Relaxed structures from a DFT study of these cases:
- W on In's site with added H near the interface of amorphous HfO2 on amorphous In3GaZn2O8
- W on In's site near the interface of amorphous HfO2 on amorphous In3GaZn2O8

They can include metastable forms and reference structures, such as a clean host or a free molecule. Learned potentials proposed many of the starting structures, and made any amorphous part.

A periodic cell (Ga10Hf40In29O160WZn20, charge -4, net moment 1 μB), relaxed in r2SCAN:
260
Lattice="11 0 0 0 11 0 0 0 26.6804" pbc="T T T"
O 4.342 5.677 0.306
In 1.739 9.224 0.283
O 5.062 10.947 0.468
Ga 0.819 4.057 0.729
O 3.499 8.214 0.703
In 9.601 1.805 0.946
O 10.472 5.342 0.855
Zn 5.074 1.82 1.062
O 0.444 7.702 1.091
O 6.984 5.26 1.422
Zn 6.912 7.359 1.4
O 8.86 7.309 1.526
O 7.393 9.625 1.456
In 9.629 9.348 1.812
O 0.55 2.587 1.871
O 0.721 10.146 1.903
O 1.939 5.01 1.976
In 4.873 9.481 1.97
In 1.821 0.926 2.13
In 3.688 6.455 2.099
In 8.884 5.25 2.319
Zn 7.26 0.35 2.362
O 3.564 2.127 2.375
Ga 0.768 6.436 2.42
O 9.255 0.363 2.469
O 6.398 2.207 2.512
Zn 5.951 4.071 2.513
O 9.116 3.179 2.719
O 5.414 7.571 2.734
O 3.16 10.373 2.959
Zn 3.032 3.749 3.3
O 2.163 7.296 3.305
O 4.594 4.988 3.479
O 5.82 10.648 3.566
O 10.543 5.842 3.651
Zn 4.32 0.865 3.783
In 1.593 9.203 3.805
Zn 7.78 2.402 3.947
O 10.307 9.023 3.891
In 10.975 3.414 3.956
O 0.739 1.286 4.208
O 7.904 5.62 4.204
In 10.027 0.074 4.548
In 5.806 6.581 4.661
In 9.295 7.351 4.737
O 1.881 3.805 4.843
O 8.074 0.682 4.93
O 7.32 8.071 4.925
O 3.6 1.377 5.439
In 6.707 9.934 5.367
O 7.082 3.094 5.636
O 9.797 3.676 5.643
O 3.926 6.906 5.743
Ga 8.108 4.66 5.83
O 1.944 9.154 5.868
In 1.623 1.426 6.179
In 2.656 5.251 6.153
O 6.351 5.476 6.345
O 4.817 9.712 6.419
O 10.821 0.122 6.554
O 9.972 8.034 6.594
Ga 3.466 8.432 6.651
Zn 5.522 3.593 6.837
Ga 4.326 0.451 6.87
In 7.716 1.47 6.938
Zn 0.413 9.251 7.04
O 7.591 10.395 7.208
O 1.005 5.589 7.333
O 5.644 1.6 7.394
O 8.856 5.408 7.413
O 3.82 4.194 7.469
In 10.579 4.036 7.661
O 2.778 0.437 7.837
O 0.913 2.383 7.936
Ga 9.233 7.13 7.968
O 9.145 2.362 8.1
Zn 6.53 6.052 8.14
O 2.966 8.113 8.457
In 10.421 0.627 8.588
O 6.393 4.083 8.77
Zn 1.462 6.709 8.832
O 7.614 7.602 8.752
O 0.635 9.76 8.968
In 7.121 9.728 9.087
O 10.527 7.078 9.32
Zn 5.508 1.432 9.4
Zn 2.142 2.13 9.405
In 4.356 4.521 9.497
In 2.77 10.059 9.452
O 5.085 10.503 9.517
O 7.366 1.258 9.743
O 5.35 6.444 9.714
O 9.146 10.073 9.732
In 8.062 3.386 9.782
O 10.072 4.307 9.803
O 4.05 2.522 9.891
O 2.631 5.725 10.134
Ga 10.553 8.831 10.33
O 10.542 1.22 10.552
In 3.76 7.384 10.688
O 2.348 0.625 10.763
Ga 9.808 5.944 10.811
In 6.981 7.091 11.013
O 1.243 7.937 11.132
O 1.692 3.143 11.154
O 7.992 5.281 11.171
O 6.709 9.154 11.151
In 8.63 0.614 11.271
O 9.136 7.675 11.315
O 3.619 9.277 11.335
Ga 5.226 10.229 11.503
In 10.68 3.062 11.62
O 8.578 2.739 11.815
In 3.605 2.079 11.94
Zn 0.88 0.273 11.963
O 4.024 4.217 12.082
In 2.022 4.987 12.067
O 10.741 9.68 12.137
O 5.465 0.99 12.22
O 10.854 5.293 12.216
O 5.217 6.867 12.453
Zn 8.081 4.271 12.917
W 1.253 8.404 12.986
O 8.038 10.781 13.047
O 10.842 1.492 13.146
In 8.987 8.832 13.077
Ga 4.988 5.211 13.248
O 2.681 1.253 13.609
O 2.152 6.578 13.55
O 5.126 9.904 13.568
Zn 2.931 10.277 13.655
O 6.391 4.168 13.775
O 1.184 3.967 13.936
O 10.645 7.626 13.9
Zn 5.705 8.101 13.935
O 7.58 7.699 14.029
Hf 6.281 0.424 14.189
O 9.196 4.787 14.415
Hf 0.083 5.68 14.427
Zn 9.691 0.815 14.632
Hf 1.157 2.099 14.678
O 4.308 5.314 14.994
O 5.181 1.957 15.083
O 1.771 8.489 15.16
O 0.401 0.108 15.424
O 8.02 0.445 15.407
Zn 8.267 6.715 15.491
Hf 3.048 6.951 15.537
O 10.329 2.534 15.602
Hf 5.777 3.9 15.744
O 4.813 7.999 15.677
O 1.519 5.695 16.049
O 5.773 10.743 16.146
O 2.416 2.401 16.238
O 10.03 6.031 16.29
O 3.008 10.723 16.302
O 7.464 2.83 16.379
Hf 9.202 3.962 16.399
O 6.971 5.436 16.367
Hf 1.255 9.837 16.608
Hf 4.247 1.179 16.783
O 7.625 7.949 17.023
Hf 5.78 8.939 17.177
Hf 7.754 0.933 17.317
O 4.627 3.426 17.333
O 2.583 7.611 17.515
O 10.799 8.288 17.479
O 0.057 4.078 17.635
Hf 0.626 6.422 17.75
O 9.472 10.664 17.657
Hf 1.945 3.31 17.925
O 8.596 4.641 18.232
O 5.886 1.266 18.276
O 9.18 2.03 18.308
Hf 7.049 6.02 18.334
Hf 9.014 8.794 18.334
O 5.326 7.38 18.436
O 4.471 9.863 18.538
O 7.2 10.039 18.507
O 1.238 10.656 18.555
O 3.309 1.869 18.657
O 2.146 5.096 18.837
O 0.835 2.122 19.153
Hf 10.436 0.523 19.266
O 5.956 4.798 19.327
Hf 3.563 8.1 19.337
Hf 5.191 2.982 19.396
Hf 10.001 3.636 19.442
O 10.643 5.836 19.546
O 8.326 7.168 19.484
O 1.425 7.671 19.805
O 9.944 9.473 20.039
Hf 5.889 10.701 20.027
Hf 2.462 0.636 20.069
O 6.787 2.406 20.468
O 4.486 1.024 20.704
O 9.78 1.904 20.746
O 8.668 4.477 20.733
Hf 1.487 5.734 20.694
O 3.61 6.572 20.671
O 2.713 9.668 20.727
O 0.614 0.152 21.042
O 5.126 9.058 20.952
O 4.261 3.672 21.116
O 0.42 3.967 21.083
Hf 9.27 6.314 21.152
Hf 0.68 9.049 21.205
O 7.344 10.678 21.366
O 2.271 1.909 21.699
O 0.064 6.941 21.932
Hf 7.456 3.431 21.969
Hf 0.289 2.108 22.096
O 8.005 7.596 22.072
Hf 4.394 5.469 22.2
O 6.403 5.167 22.365
Hf 4.119 2.125 22.623
O 2.255 5.606 22.559
Hf 3.906 9.102 22.573
Hf 8.203 9.515 22.634
O 1.952 8.533 22.816
O 10.213 9.365 22.802
O 4.149 0.009 23.09
O 8.845 5.354 23.079
O 6.161 2.32 23.224
O 8.875 2.588 23.262
O 4.809 7.325 23.262
O 4.029 4.028 23.6
O 0.591 0.64 23.734
O 0.426 3.215 23.811
Hf 7.246 6.571 23.797
Hf 1.336 6.849 23.841
O 7.266 8.64 24.23
O 8.611 10.906 24.219
O 3.21 1.829 24.538
Hf 9.718 4.169 24.532
Hf 7.504 1.675 24.665
Hf 10.489 10.21 24.704
O 3.77 9.157 24.826
O 6.12 0.155 24.878
O 10.922 5.866 24.89
O 5.752 5.742 24.98
O 2.796 6.273 25.047
Hf 4.105 0.089 25.236
O 0.572 8.462 25.232
Hf 1.165 1.839 25.291
O 8.023 3.491 25.466
O 8.392 6.259 25.47
Hf 3.858 4.255 25.574
Hf 4.485 7.338 25.584
Hf 7.263 9.872 26.067
O 10.819 0.522 26.202
O 10.581 3.073 26.164
O 9.268 9.12 26.19
O 5.295 3.07 26.294
O 2.148 3.495 26.252
Zn 6.737 4.642 26.31
Hf 10.027 7.085 26.342
O 2.368 0.268 26.434
O 6.07 8.223 26.505
O 7.914 0.932 26.596

A periodic cell (Ga10Hf40In29O160WZn20, charge -4, net moment 1 μB), relaxed in r2SCAN:
260
Lattice="11 0 0 0 11 0 0 0 26.6804" pbc="T T T"
O 4.329 5.698 0.295
In 1.737 9.249 0.28
O 5.04 10.971 0.469
Ga 0.816 4.068 0.723
O 3.501 8.234 0.695
O 10.467 5.355 0.845
In 9.599 1.815 0.954
Zn 5.059 1.842 1.068
O 0.455 7.711 1.075
O 6.979 5.276 1.419
Zn 6.912 7.382 1.4
O 7.395 9.646 1.445
O 8.862 7.329 1.511
In 9.623 9.368 1.824
O 0.529 2.607 1.87
O 0.713 10.167 1.895
O 1.939 5.02 1.971
In 4.862 9.502 1.975
In 3.695 6.466 2.1
In 1.789 0.949 2.203
In 8.88 5.272 2.317
Zn 7.249 0.36 2.369
O 3.545 2.141 2.373
Ga 0.771 6.449 2.409
O 9.238 0.386 2.497
O 6.37 2.212 2.549
Zn 5.965 4.087 2.53
O 9.09 3.196 2.73
O 5.416 7.59 2.73
O 3.152 10.387 2.971
Zn 3.03 3.765 3.306
O 2.166 7.306 3.299
O 4.593 5.002 3.484
O 10.546 5.857 3.642
O 5.826 10.649 3.575
Zn 4.344 0.888 3.773
In 1.587 9.209 3.81
O 10.316 9.041 3.898
Zn 7.781 2.388 3.979
In 10.949 3.45 3.957
O 0.716 1.306 4.21
O 7.906 5.645 4.204
In 10.01 0.087 4.587
In 5.821 6.618 4.676
O 1.863 3.798 4.845
In 9.307 7.369 4.756
O 7.338 8.111 4.918
O 8.064 0.693 5.014
O 3.606 1.413 5.417
In 6.709 9.958 5.408
O 7.106 3.107 5.662
O 9.8 3.724 5.657
O 3.934 6.932 5.748
Ga 8.115 4.694 5.841
O 1.938 9.155 5.869
In 2.648 5.279 6.126
In 1.628 1.513 6.16
O 6.383 5.532 6.367
O 4.806 9.745 6.426
O 10.824 0.187 6.582
O 10.002 8.081 6.599
Ga 3.467 8.461 6.648
Zn 5.533 3.607 6.732
Ga 4.296 0.484 6.864
In 7.666 1.48 7.048
Zn 0.419 9.324 7.039
O 0.984 5.649 7.289
O 7.509 10.403 7.301
O 5.595 1.623 7.441
O 3.833 4.139 7.351
O 8.886 5.481 7.407
In 10.576 4.092 7.675
O 2.725 0.447 7.79
O 0.916 2.45 7.932
Ga 9.307 7.18 7.992
O 9.156 2.396 8.114
Zn 6.669 6.094 8.183
O 2.978 8.165 8.476
In 10.462 0.73 8.617
O 6.494 4.097 8.684
Zn 1.516 6.702 8.801
O 7.715 7.647 8.798
O 0.549 9.78 8.986
In 7.01 9.679 9.156
In 4.492 4.508 9.339
Zn 2.161 2.249 9.381
O 10.593 7.168 9.402
Zn 5.436 1.431 9.472
In 2.699 10.107 9.45
O 4.93 10.527 9.611
O 7.306 1.371 9.76
In 8.108 3.443 9.798
O 10.076 4.392 9.803
O 5.503 6.4 9.793
O 9.022 10.155 9.819
O 4.033 2.602 9.94
O 2.81 5.617 9.859
Ga 10.35 8.924 10.298
O 10.482 1.274 10.601
In 3.869 7.409 10.554
O 2.294 0.705 10.677
Ga 9.823 5.995 10.857
O 1.604 3.173 11.145
O 6.366 9.024 11.089
O 8.034 5.334 11.224
In 8.556 0.713 11.31
In 7.013 7.103 11.32
O 1.697 7.242 11.306
O 9.208 7.776 11.445
O 3.357 9.223 11.483
Ga 5.003 10.216 11.594
O 8.568 2.816 11.838
In 10.664 3.067 11.831
In 2.01 5.106 11.807
O 0.35 9.492 11.837
Zn 0.864 0.372 11.928
In 3.415 2.099 11.996
O 3.853 4.172 12.234
O 10.854 5.268 12.239
O 5.176 0.986 12.276
O 5.09 6.833 12.499
O 7.564 10.863 12.818
W 1.473 8.236 12.86
Zn 8.023 4.306 12.958
O 10.65 1.296 13.216
Ga 4.88 5.183 13.287
In 9.157 8.797 13.399
O 2.39 0.958 13.511
O 2.247 6.389 13.639
O 5.046 9.861 13.646
O 6.321 4.155 13.778
O 7.55 7.396 13.756
O 1.014 3.748 13.916
O 10.962 7.5 13.862
Zn 5.748 8.069 13.933
Hf 6.236 0.466 14.139
Zn 3.19 10.337 14.235
O 9.196 4.722 14.433
Hf 0.167 5.539 14.418
Zn 9.698 -0.001 14.523
Hf 0.935 1.907 14.772
O 2.153 8.659 14.794
O 5.102 1.982 15.108
O 4.33 5.308 15.086
O 8.014 0.563 15.293
Zn 8.233 6.628 15.395
Hf 3.106 6.901 15.49
O 0.447 10.913 15.514
O 4.866 7.972 15.669
O 10.31 2.438 15.776
Hf 5.762 3.892 15.761
O 1.576 5.666 16.066
O 2.367 2.314 16.207
O 10.056 6.011 16.246
O 3.1 10.678 16.245
O 5.827 10.777 16.172
O 7.43 2.852 16.412
Hf 9.206 3.923 16.401
O 6.95 5.447 16.356
Hf 1.371 9.689 16.714
Hf 4.272 1.196 16.82
O 7.638 7.955 16.937
Hf 7.762 0.934 17.221
Hf 5.795 8.952 17.158
O 4.557 3.435 17.335
O 2.508 7.793 17.383
O 10.807 8.288 17.403
O 0.074 4.117 17.646
O 9.448 10.687 17.614
Hf 0.589 6.383 17.713
Hf 1.978 3.322 17.862
O 8.608 4.672 18.215
O 5.904 1.287 18.281
O 9.159 2.047 18.314
Hf 7.059 6.033 18.304
Hf 9.011 8.81 18.276
O 5.307 7.403 18.415
O 4.462 9.905 18.509
O 7.199 10.013 18.494
O 1.281 10.643 18.502
O 3.312 1.883 18.659
O 2.155 5.139 18.788
O 0.849 2.118 19.091
Hf 10.434 0.557 19.217
O 5.956 4.814 19.284
Hf 3.582 8.144 19.348
Hf 5.197 3.002 19.403
Hf 10.004 3.647 19.43
O 8.33 7.2 19.446
O 10.646 5.866 19.534
O 1.454 7.699 19.77
O 9.977 9.486 19.965
Hf 5.893 10.718 19.996
Hf 2.469 0.663 20.07
O 6.786 2.444 20.484
O 4.492 1.039 20.697
O 9.795 1.914 20.725
O 8.674 4.498 20.716
Hf 1.499 5.755 20.658
O 3.619 6.592 20.651
O 2.708 9.697 20.718
O 5.092 9.059 20.897
O 0.614 0.171 20.997
O 0.442 3.973 21.043
O 4.258 3.694 21.107
Hf 9.268 6.339 21.128
Hf 0.679 9.069 21.177
O 7.324 10.674 21.355
O 2.274 1.921 21.695
O 0.068 6.965 21.899
Hf 7.47 3.464 21.979
Hf 0.291 2.125 22.088
O 8.006 7.613 22.056
Hf 4.391 5.494 22.196
O 6.401 5.188 22.354
O 2.252 5.626 22.53
Hf 4.131 2.145 22.62
Hf 3.904 9.118 22.565
Hf 8.2 9.53 22.63
O 1.955 8.552 22.797
O 10.212 9.39 22.768
O 4.158 0.025 23.077
O 8.845 5.361 23.059
O 6.168 2.342 23.224
O 4.816 7.345 23.238
O 8.89 2.599 23.254
O 4.031 4.049 23.591
O 0.591 0.658 23.712
O 0.431 3.236 23.797
Hf 7.25 6.584 23.789
Hf 1.337 6.865 23.823
O 7.269 8.651 24.219
O 8.615 10.918 24.208
O 3.223 1.851 24.528
Hf 9.724 4.188 24.529
Hf 7.513 1.688 24.661
Hf 10.496 10.223 24.689
O 3.782 9.169 24.805
O 6.128 0.169 24.878
O 10.927 5.883 24.876
O 5.755 5.764 24.974
O 2.803 6.29 25.019
Hf 4.107 0.103 25.226
O 0.574 8.476 25.213
Hf 1.167 1.848 25.283
O 8.016 3.512 25.447
O 8.402 6.269 25.452
Hf 3.853 4.27 25.567
Hf 4.487 7.357 25.583
Hf 7.273 9.884 26.061
O 10.809 0.535 26.182
O 10.578 3.083 26.153
O 2.144 3.507 26.244
O 9.272 9.133 26.173
O 5.288 3.095 26.304
Zn 6.733 4.655 26.308
Hf 10.032 7.105 26.334
O 2.352 0.261 26.372
O 6.076 8.239 26.494
O 7.917 0.951 26.591

A periodic cell (Ga10Hf40In29O160WZn20, charge -3), relaxed in r2SCAN:
260
Lattice="11 0 0 0 11 0 0 0 26.6804" pbc="T T T"
O 4.34 5.699 0.312
In 1.741 9.232 0.269
O 5.073 10.962 0.478
Ga 0.825 4.065 0.724
O 3.498 8.229 0.717
In 9.61 1.813 0.949
O 10.492 5.366 0.873
Zn 5.107 1.84 1.06
O 0.443 7.729 1.092
O 6.991 5.273 1.43
Zn 6.921 7.374 1.404
O 8.87 7.331 1.532
O 7.416 9.643 1.46
In 9.637 9.369 1.819
O 0.563 2.587 1.863
O 0.731 10.162 1.899
O 1.946 5.014 1.979
In 4.884 9.495 1.977
In 1.853 0.932 2.078
In 3.7 6.467 2.117
In 8.893 5.273 2.328
Zn 7.265 0.363 2.366
O 3.58 2.135 2.36
Ga 0.772 6.444 2.405
O 9.26 0.384 2.494
O 6.409 2.225 2.536
Zn 5.966 4.094 2.542
O 9.129 3.195 2.725
O 5.428 7.587 2.748
O 3.169 10.393 2.959
Zn 3.046 3.75 3.285
O 2.162 7.302 3.311
O 4.597 5.002 3.508
O 5.84 10.656 3.578
O 10.552 5.877 3.656
Zn 4.344 0.881 3.777
In 1.6 9.22 3.783
In 10.983 3.415 3.944
O 10.329 9.066 3.901
Zn 7.802 2.403 3.965
O 0.754 1.283 4.203
O 7.92 5.656 4.204
In 10.037 0.104 4.583
In 5.852 6.627 4.679
O 1.887 3.798 4.831
In 9.341 7.378 4.761
O 7.374 8.121 4.93
O 8.092 0.704 4.994
O 3.642 1.434 5.425
In 6.739 9.972 5.4
O 7.134 3.123 5.649
O 9.83 3.715 5.642
O 3.951 6.957 5.736
Ga 8.148 4.701 5.829
O 1.953 9.201 5.842
In 2.678 5.292 6.081
In 1.657 1.5 6.152
O 6.412 5.543 6.37
O 4.84 9.765 6.423
O 10.838 0.196 6.593
O 10.056 8.09 6.599
Ga 3.483 8.498 6.614
Zn 5.563 3.627 6.73
Ga 4.347 0.51 6.871
In 7.717 1.501 7.019
Zn 0.454 9.348 7.054
O 1.016 5.661 7.248
O 3.864 4.186 7.337
O 7.562 10.426 7.285
O 5.647 1.656 7.432
O 8.925 5.492 7.386
In 10.608 4.1 7.66
O 2.765 0.457 7.781
O 0.945 2.459 7.918
Ga 9.349 7.186 7.983
O 9.187 2.411 8.114
Zn 6.712 6.097 8.185
O 3 8.198 8.44
In 10.486 0.744 8.637
O 6.511 4.114 8.706
Zn 1.545 6.744 8.731
O 7.755 7.659 8.773
O 0.593 9.79 9.023
In 7.069 9.7 9.137
In 4.492 4.542 9.329
Zn 2.162 2.267 9.384
O 10.641 7.18 9.403
In 2.77 10.145 9.435
Zn 5.498 1.5 9.465
O 5.039 10.589 9.548
O 7.358 1.411 9.801
In 8.147 3.456 9.801
O 10.089 4.427 9.786
O 2.809 5.683 9.831
O 5.516 6.418 9.775
O 9.066 10.18 9.835
O 4.045 2.628 9.914
Ga 10.372 8.921 10.291
In 3.9 7.441 10.538
O 10.528 1.284 10.624
O 2.301 0.724 10.675
Ga 9.824 6.006 10.85
O 6.413 9.019 11.045
O 1.614 3.226 11.124
O 8.038 5.342 11.228
In 7.006 7.097 11.327
O 3.489 9.292 11.341
In 8.604 0.744 11.355
O 1.838 7.318 11.422
O 9.207 7.792 11.419
Ga 5.102 10.268 11.545
In 2.014 5.163 11.773
O 8.626 2.847 11.855
In 10.711 3.079 11.893
O 0.373 9.4 11.931
Zn 0.905 0.355 11.958
In 3.432 2.142 11.977
O 3.855 4.226 12.186
O 10.881 5.338 12.234
O 5.194 1.028 12.256
O 5.068 6.841 12.477
O 7.525 10.84 12.785
Zn 8.009 4.305 12.965
W 1.419 8.234 12.999
O 10.626 1.239 13.212
Ga 4.882 5.191 13.284
In 9.01 8.869 13.35
O 2.373 1.068 13.479
O 5.018 9.87 13.596
O 2.198 6.428 13.672
O 7.491 7.406 13.732
O 6.306 4.146 13.772
O 0.912 3.74 13.905
O 10.882 7.586 13.882
Zn 5.676 8.083 13.925
Zn 3.005 10.239 13.966
Hf 6.187 0.454 14.142
O 9.184 4.756 14.424
Hf 0.151 5.558 14.429
Zn 9.669 0.017 14.557
Hf 0.907 1.883 14.784
O 1.946 8.433 15.025
O 5.065 1.962 15.105
O 4.297 5.269 15.061
O 7.968 0.532 15.285
Zn 8.191 6.629 15.382
O 0.411 10.891 15.504
Hf 3.093 6.846 15.613
O 4.837 7.947 15.67
O 10.253 2.417 15.753
Hf 5.728 3.863 15.767
O 1.558 5.572 16.096
O 3.057 10.632 16.122
O 2.327 2.282 16.204
O 10.05 6.01 16.242
O 5.782 10.747 16.152
O 6.93 5.427 16.347
O 7.407 2.836 16.401
Hf 9.178 3.921 16.398
Hf 1.356 9.663 16.692
Hf 4.207 1.131 16.79
O 7.624 7.944 16.924
Hf 7.735 0.923 17.224
Hf 5.774 8.939 17.159
O 4.506 3.435 17.327
O 10.796 8.259 17.438
O 2.522 7.708 17.474
O 0.037 4.088 17.647
O 9.426 10.667 17.608
Hf 0.561 6.349 17.733
Hf 1.955 3.309 17.86
O 8.588 4.656 18.214
O 5.873 1.27 18.258
O 9.131 2.025 18.316
Hf 7.036 6.017 18.302
Hf 8.997 8.791 18.28
O 5.301 7.392 18.422
O 4.425 9.898 18.491
O 7.172 10.001 18.487
O 1.271 10.632 18.502
O 3.286 1.851 18.638
O 2.122 5.103 18.816
O 0.827 2.11 19.097
Hf 10.418 0.536 19.213
O 5.939 4.781 19.267
Hf 5.164 2.974 19.387
Hf 9.978 3.627 19.435
O 8.306 7.182 19.447
Hf 3.565 8.126 19.369
O 10.624 5.847 19.545
O 1.437 7.681 19.812
O 9.956 9.475 19.973
Hf 5.875 10.712 19.994
Hf 2.446 0.644 20.064
O 6.76 2.409 20.467
O 4.467 1.028 20.691
O 9.771 1.894 20.725
O 8.651 4.487 20.726
Hf 1.478 5.737 20.678
O 3.609 6.565 20.66
O 2.69 9.684 20.732
O 5.073 9.054 20.896
O 0.593 0.159 21
O 4.257 3.679 21.115
O 0.411 3.957 21.06
Hf 9.246 6.331 21.136
Hf 0.659 9.056 21.191
O 7.3 10.664 21.358
O 2.257 1.91 21.694
O 0.045 6.949 21.918
Hf 7.434 3.437 21.959
Hf 0.272 2.109 22.081
O 7.983 7.612 22.061
Hf 4.381 5.477 22.206
O 6.392 5.178 22.36
O 2.24 5.612 22.549
Hf 4.109 2.128 22.619
Hf 3.889 9.114 22.569
Hf 8.179 9.528 22.638
O 1.94 8.544 22.812
O 10.191 9.382 22.784
O 4.161 0.013 23.089
O 8.84 5.376 23.074
O 6.149 2.329 23.226
O 8.863 2.601 23.25
O 4.799 7.346 23.252
O 4.016 4.031 23.603
O 0.586 0.645 23.721
O 0.412 3.219 23.802
Hf 7.241 6.582 23.793
Hf 1.33 6.856 23.832
O 7.26 8.648 24.237
O 8.601 10.92 24.221
O 3.195 1.821 24.53
Hf 9.711 4.185 24.521
Hf 7.497 1.695 24.665
Hf 10.482 10.223 24.692
O 3.749 9.173 24.837
O 6.118 0.17 24.888
O 10.918 5.879 24.892
O 5.745 5.761 24.98
O 2.796 6.291 25.041
Hf 4.107 0.101 25.242
O 0.57 8.479 25.228
Hf 1.158 1.859 25.274
O 8.019 3.511 25.457
O 8.388 6.276 25.474
Hf 3.861 4.276 25.577
Hf 4.481 7.358 25.592
Hf 7.266 9.889 26.074
O 10.822 0.536 26.192
O 10.577 3.095 26.166
O 2.151 3.505 26.244
O 9.272 9.137 26.193
O 5.298 3.086 26.289
Zn 6.741 4.665 26.314
Hf 10.025 7.102 26.343
O 2.374 0.285 26.464
O 6.065 8.247 26.52
O 7.918 0.955 26.603
